Relaxed structures from a DFT study of these cases:
- the reaction Hf(CH3COO)2* + CH3COOH(g) → Hf(CH3COO)3* + H* (on O) at a top Hf atom (originally bonded to 5 O) on bare amorphous HfO2
- a top Hf atom (originally bonded to 5 O) carrying 2 CH3COO (the surface has 2 H on its O atoms) on bare amorphous HfO2
- a top Hf atom (originally bonded to 5 O) carrying 3 CH3COO (the surface has 3 H on its O atoms) on bare amorphous HfO2

They can include metastable forms and reference structures, such as a clean host or a free molecule. Learned potentials proposed many of the starting structures, and made any amorphous part.

A slab (C6H18Hf28O65), relaxed in r2SCAN+rVV10 with the first 49 atoms held:
117
Lattice="11.0452 0 0 -0.3012 10.8186 0 0 0 30" pbc="T T F"
H 3.936 6.808 6
O 4.147 7.473 6.655
H 0.503 1.544 7.021
H 2.618 3.776 7.005
O 1.034 0.885 7.479
O 1.971 3.436 7.627
H 6.892 8.544 7.691
O 1.544 9.102 7.87
O 9.528 8.735 8.066
Hf 3.057 7.979 8.209
H 4.377 10.627 8.22
O 2.018 6.307 8.3
O 4.565 9.685 8.312
O 6.901 8.257 8.61
Hf -0.088 9.996 8.559
O 10.165 4.413 8.75
Hf 2.333 1.742 8.914
O 4.261 1.958 8.916
Hf 1.026 4.792 8.981
H 6.879 6.044 8.958
O 9.872 0.572 9.287
O 6.962 5.309 9.578
O 7.571 2.533 9.751
Hf 8.725 8.243 9.782
O 1.72 0.124 9.932
Hf 5.617 9.168 10.042
O 1.548 3.061 10.13
Hf 8.717 4.309 10.109
O 3.958 7.954 10.117
Hf 5.618 2.347 10.356
O 9.403 6.454 10.389
O 10.53 9.066 10.431
O 5.564 0.263 10.567
Hf 8.797 1.012 10.78
O 7.66 9.826 10.836
O 0.983 5.385 10.872
O 5.046 4.194 10.951
O 6.887 7.56 10.973
O 9.74 2.813 11.216
Hf 6.206 5.764 11.69
O 1.466 8.172 11.661
Hf 0.733 10.249 11.7
Hf -0.152 6.857 11.828
Hf 0.517 3.438 11.92
O 7.726 4.499 11.956
O 4.279 2.079 12.061
O 6.846 1.814 12.203
Hf 3.387 7.977 12.179
O 5.192 9.052 12.168
O 9.96 0.193 12.267
O 4.199 6.139 12.342
O 1.026 1.507 12.478
O 2.813 10.156 12.526
O 10.314 5.024 12.601
Hf 5.193 0.313 12.651
O 9.405 8.12 12.742
Hf 3.978 3.95 12.787
Hf 7.381 8.692 12.756
O 2.008 4.113 13.157
O 6.78 6.853 13.444
Hf 7.434 3.133 13.65
O 6.67 10.434 13.589
O 5.742 4.339 13.696
O 0.468 9.949 13.719
O 0.362 6.918 13.896
Hf 10.675 1.035 13.993
O 3.057 8.098 14.241
O -0.083 3.117 14.293
H 4.239 6.164 14.331
O 8.741 1.638 14.364
O 4.401 0.255 14.506
Hf 10.361 5.212 14.575
O 3.686 2.94 14.688
O 8.399 4.701 14.658
Hf 10.242 8.52 14.722
Hf 2.345 9.947 14.668
O 8.055 8.712 14.826
O 3.758 5.595 14.952
Hf 1.817 3.31 15.129
O 6.263 2.31 15.154
O 1.461 1.15 15.311
Hf 7.459 6.522 15.312
Hf 7.709 10.731 15.257
O 9.735 10.477 15.447
O 1.056 5.114 15.677
O 9.491 6.79 15.665
Hf 2.174 6.884 15.798
O 1.054 8.622 15.778
Hf 5.07 3.996 15.913
O 5.944 7.812 16.121
H 1.333 0.947 16.251
Hf 5.094 0.924 16.302
O 6.451 5.272 16.447
O 3.135 10.42 16.652
O 6.455 10.812 16.745
O 3.871 7.531 16.875
O 3.268 4.566 17.114
C 5.09 7.772 17.055
O 4.839 2.548 17.302
O 1.786 2.957 17.296
H 2.759 9.888 17.398
C 2.562 3.792 17.844
O 1.471 6.869 17.761
C 5.552 8.023 18.456
H 6.307 8.807 18.462
O 1.984 8.903 18.59
C 1.412 7.814 18.653
H 6.012 7.095 18.81
H 4.713 8.275 19.099
C 2.671 3.873 19.319
H 10.534 7.503 19.491
H 3.529 3.25 19.589
H 2.883 4.897 19.619
H 1.779 3.485 19.806
C 0.528 7.482 19.829
H 0.723 6.47 20.184
H 0.659 8.205 20.629

A slab (C6H18Hf28O65), relaxed in r2SCAN+rVV10 with the first 49 atoms held:
117
Lattice="11.0452 0 0 -0.3012 10.8186 0 0 0 30" pbc="T T F"
H 3.936 6.808 6
O 4.147 7.473 6.655
H 0.503 1.544 7.021
H 2.618 3.776 7.005
O 1.034 0.885 7.479
O 1.971 3.436 7.627
H 6.892 8.544 7.691
O 1.544 9.102 7.87
O 9.528 8.735 8.066
Hf 3.057 7.979 8.209
H 4.377 10.627 8.22
O 2.018 6.307 8.3
O 4.565 9.685 8.312
O 6.901 8.257 8.61
Hf -0.088 9.996 8.559
O 10.165 4.413 8.75
Hf 2.333 1.742 8.914
O 4.261 1.958 8.916
Hf 1.026 4.792 8.981
H 6.879 6.044 8.958
O 9.872 0.572 9.287
O 6.962 5.309 9.578
O 7.571 2.533 9.751
Hf 8.725 8.243 9.782
O 1.72 0.124 9.932
Hf 5.617 9.168 10.042
O 1.548 3.061 10.13
Hf 8.717 4.309 10.109
O 3.958 7.954 10.117
Hf 5.618 2.347 10.356
O 9.403 6.454 10.389
O 10.53 9.066 10.431
O 5.564 0.263 10.567
Hf 8.797 1.012 10.78
O 7.66 9.826 10.836
O 0.983 5.385 10.872
O 5.046 4.194 10.951
O 6.887 7.56 10.973
O 9.74 2.813 11.216
Hf 6.206 5.764 11.69
O 1.466 8.172 11.661
Hf 0.733 10.249 11.7
Hf -0.152 6.857 11.828
Hf 0.517 3.438 11.92
O 7.726 4.499 11.956
O 4.279 2.079 12.061
O 6.846 1.814 12.203
Hf 3.387 7.977 12.179
O 5.192 9.052 12.168
O 9.961 0.196 12.269
O 4.199 6.139 12.345
O 1.025 1.509 12.473
O 2.814 10.156 12.526
O 10.312 5.022 12.599
Hf 5.192 0.313 12.651
O 9.403 8.123 12.739
Hf 3.974 3.948 12.784
Hf 7.379 8.693 12.756
O 2.006 4.115 13.163
O 6.781 6.852 13.443
Hf 7.435 3.132 13.646
O 6.671 10.437 13.587
O 5.739 4.335 13.698
O 0.471 9.951 13.72
O 0.353 6.921 13.891
Hf 10.684 1.043 13.995
O 3.056 8.097 14.244
O -0.074 3.122 14.309
H 4.229 6.156 14.329
O 8.747 1.644 14.36
O 4.405 0.248 14.509
Hf 10.355 5.211 14.572
O 3.687 2.931 14.676
O 8.393 4.7 14.66
Hf 10.237 8.521 14.718
Hf 2.345 9.947 14.669
O 8.054 8.716 14.825
O 3.753 5.59 14.956
Hf 1.83 3.332 15.149
O 6.265 2.303 15.154
O 1.474 1.157 15.307
Hf 7.453 6.519 15.311
Hf 7.713 10.738 15.252
O 9.738 10.481 15.445
O 1.04 5.133 15.68
O 9.483 6.793 15.663
Hf 2.17 6.889 15.802
O 1.051 8.62 15.78
Hf 5.071 3.982 15.902
O 5.933 7.809 16.108
H 1.332 0.956 16.244
Hf 5.098 0.912 16.303
O 6.439 5.269 16.445
O 3.14 10.409 16.654
O 6.463 10.808 16.746
O 3.872 7.515 16.89
O 3.195 4.483 17.032
C 5.092 7.769 17.052
O 4.835 2.539 17.298
O 1.697 2.921 17.334
H 2.759 9.88 17.399
C 2.516 3.742 17.829
O 1.481 6.864 17.772
C 5.57 8.038 18.444
H 6.316 8.831 18.43
O 1.99 8.9 18.596
C 1.426 7.808 18.665
H 6.046 7.12 18.802
H 4.737 8.288 19.097
C 2.707 3.878 19.29
H 3.661 3.398 19.521
H 2.791 4.934 19.544
H 10.571 7.402 19.524
H 1.906 3.395 19.844
C 0.565 7.464 19.856
H 0.828 6.481 20.246
H 0.656 8.221 20.63

A slab (C6H18Hf28O65), relaxed in r2SCAN+rVV10 with the first 49 atoms held:
117
Lattice="11.0452 0 0 -0.3012 10.8186 0 0 0 30" pbc="T T F"
H 3.936 6.808 6
O 4.147 7.473 6.655
H 0.503 1.544 7.021
H 2.618 3.776 7.005
O 1.034 0.885 7.479
O 1.971 3.436 7.627
H 6.892 8.544 7.691
O 1.544 9.102 7.87
O 9.528 8.735 8.066
Hf 3.057 7.979 8.209
H 4.377 10.627 8.22
O 2.018 6.307 8.3
O 4.565 9.685 8.312
O 6.901 8.257 8.61
Hf -0.088 9.996 8.559
O 10.165 4.413 8.75
Hf 2.333 1.742 8.914
O 4.261 1.958 8.916
Hf 1.026 4.792 8.981
H 6.879 6.044 8.958
O 9.872 0.572 9.287
O 6.962 5.309 9.578
O 7.571 2.533 9.751
Hf 8.725 8.243 9.782
O 1.72 0.124 9.932
Hf 5.617 9.168 10.042
O 1.548 3.061 10.13
Hf 8.717 4.309 10.109
O 3.958 7.954 10.117
Hf 5.618 2.347 10.356
O 9.403 6.454 10.389
O 10.53 9.066 10.431
O 5.564 0.263 10.567
Hf 8.797 1.012 10.78
O 7.66 9.826 10.836
O 0.983 5.385 10.872
O 5.046 4.194 10.951
O 6.887 7.56 10.973
O 9.74 2.813 11.216
Hf 6.206 5.764 11.69
O 1.466 8.172 11.661
Hf 0.733 10.249 11.7
Hf -0.152 6.857 11.828
Hf 0.517 3.438 11.92
O 7.726 4.499 11.956
O 4.279 2.079 12.061
O 6.846 1.814 12.203
Hf 3.387 7.977 12.179
O 5.192 9.052 12.168
O 9.948 0.165 12.259
O 0.999 1.475 12.342
O 4.171 6.15 12.325
O 10.34 5.097 12.625
O 2.81 10.201 12.59
Hf 5.224 0.313 12.65
Hf 7.444 8.705 12.743
Hf 3.99 3.944 12.777
O 9.44 8.058 12.838
O 2.038 4.093 13.135
O 6.784 6.892 13.397
O 6.732 10.443 13.547
Hf 7.476 3.147 13.62
O 5.746 4.431 13.668
O 0.465 9.873 13.735
Hf 10.719 1.047 13.971
O 10.957 3.115 14.146
O 0.497 6.939 14.2
O 3.141 8.055 14.32
O 8.748 1.67 14.352
O 4.56 0.126 14.565
O 3.792 2.816 14.648
Hf 10.299 5.177 14.601
O 8.318 4.702 14.679
H 4.052 7.956 14.704
Hf 2.304 10.319 14.691
Hf 10.214 8.548 14.93
O 8.008 8.719 14.908
O 1.523 1.207 15.044
O 6.317 2.432 15.122
Hf 1.878 3.26 15.093
O 3.397 5.249 15.266
Hf 7.404 6.579 15.262
Hf 7.698 10.785 15.252
O 9.714 10.529 15.411
O 9.39 6.729 15.59
O 5.445 7.823 15.746
Hf 5.086 4.17 15.78
O 0.822 4.911 15.789
Hf 2.028 6.596 15.861
O 1.282 8.88 15.9
Hf 5.114 1.202 16.245
O 6.373 5.473 16.488
O 3.329 0.133 16.736
O 6.714 0.157 16.715
H 1.246 9.135 16.828
C 4.839 7.824 16.864
O 3.593 7.62 16.968
H 2.674 0.646 17.225
O 4.839 2.874 17.242
O 2.098 3.139 17.185
O 10.067 8.555 17.178
O 0.589 6.986 17.494
O 2.542 5.269 17.774
C 10.656 7.688 17.884
H 6.591 8.468 17.93
C 2.371 4.064 18.043
C 5.598 8.068 18.129
H 5.674 7.113 18.653
H 5.044 8.759 18.763
H 9.524 6.554 19.247
C 10.153 7.448 19.276
H 3.517 3.121 19.52
C 2.536 3.599 19.458
H 9.553 8.284 19.627
H 1.781 2.853 19.703
H -0.064 7.242 19.951
H 2.496 4.435 20.15

A slab (C6H18Hf28O65), relaxed in r2SCAN+rVV10 with the first 49 atoms held:
117
Lattice="11.0452 0 0 -0.3012 10.8186 0 0 0 30" pbc="T T F"
H 3.936 6.808 6
O 4.147 7.473 6.655
H 0.503 1.544 7.021
H 2.618 3.776 7.005
O 1.034 0.885 7.479
O 1.971 3.436 7.627
H 6.892 8.544 7.691
O 1.544 9.102 7.87
O 9.528 8.735 8.066
Hf 3.057 7.979 8.209
H 4.377 10.627 8.22
O 2.018 6.307 8.3
O 4.565 9.685 8.312
O 6.901 8.257 8.61
Hf -0.088 9.996 8.559
O 10.165 4.413 8.75
Hf 2.333 1.742 8.914
O 4.261 1.958 8.916
Hf 1.026 4.792 8.981
H 6.879 6.044 8.958
O 9.872 0.572 9.287
O 6.962 5.309 9.578
O 7.571 2.533 9.751
Hf 8.725 8.243 9.782
O 1.72 0.124 9.932
Hf 5.617 9.168 10.042
O 1.548 3.061 10.13
Hf 8.717 4.309 10.109
O 3.958 7.954 10.117
Hf 5.618 2.347 10.356
O 9.403 6.454 10.389
O 10.53 9.066 10.431
O 5.564 0.263 10.567
Hf 8.797 1.012 10.78
O 7.66 9.826 10.836
O 0.983 5.385 10.872
O 5.046 4.194 10.951
O 6.887 7.56 10.973
O 9.74 2.813 11.216
Hf 6.206 5.764 11.69
O 1.466 8.172 11.661
Hf 0.733 10.249 11.7
Hf -0.152 6.857 11.828
Hf 0.517 3.438 11.92
O 7.726 4.499 11.956
O 4.279 2.079 12.061
O 6.846 1.814 12.203
Hf 3.387 7.977 12.179
O 5.192 9.052 12.168
O 9.955 0.188 12.28
O 4.182 6.15 12.346
O 1.002 1.486 12.368
O 10.31 5.034 12.591
O 2.812 10.158 12.603
Hf 5.193 0.322 12.654
O 9.378 8.137 12.74
Hf 7.368 8.718 12.738
Hf 3.99 3.947 12.786
O 2.039 4.109 13.158
O 6.788 6.877 13.413
Hf 7.492 3.148 13.612
O 6.685 10.465 13.566
O 5.765 4.398 13.677
O 0.472 9.898 13.719
O 0.321 6.948 13.898
Hf 10.759 1.057 14.006
O -0.054 3.139 14.234
O 8.786 1.684 14.36
O 3.168 8.053 14.384
O 4.482 0.196 14.546
O 3.793 2.853 14.646
Hf 10.352 5.221 14.575
O 8.371 4.756 14.66
H 4.09 7.954 14.729
Hf 10.166 8.531 14.673
Hf 2.285 10.223 14.74
O 8.002 8.729 14.846
O 1.573 1.189 15.063
O 6.338 2.367 15.119
Hf 1.899 3.271 15.127
Hf 7.706 10.81 15.235
Hf 7.46 6.581 15.275
O 3.509 5.282 15.357
O 9.719 10.471 15.422
O 9.476 6.832 15.666
Hf 5.144 4.128 15.795
O 0.903 5.058 15.783
O 5.562 7.835 15.794
O 1.102 8.681 15.848
Hf 2.199 6.588 16.125
Hf 5.103 1.128 16.259
O 6.437 5.446 16.48
O 6.727 0.116 16.711
O 3.146 10.635 16.711
H 1.038 8.978 16.82
C 5.02 7.833 16.939
O 3.776 7.65 17.103
O 4.841 2.806 17.236
O 2.063 3.168 17.207
H 2.619 10.453 17.501
O 2.763 5.199 17.857
O 1.046 7.007 17.891
H 6.85 8.376 17.932
C 2.473 4.004 18.09
C 5.841 8.046 18.17
O 1.113 9.192 18.341
H 5.87 7.103 18.719
C 0.968 8.001 18.694
H 5.358 8.793 18.8
H 3.562 2.891 19.484
C 2.636 3.47 19.477
H 1.816 2.797 19.719
C 0.677 7.665 20.128
H 2.71 4.278 20.2
H -0.173 6.984 20.178
H 1.538 7.129 20.533
H 0.489 8.56 20.714
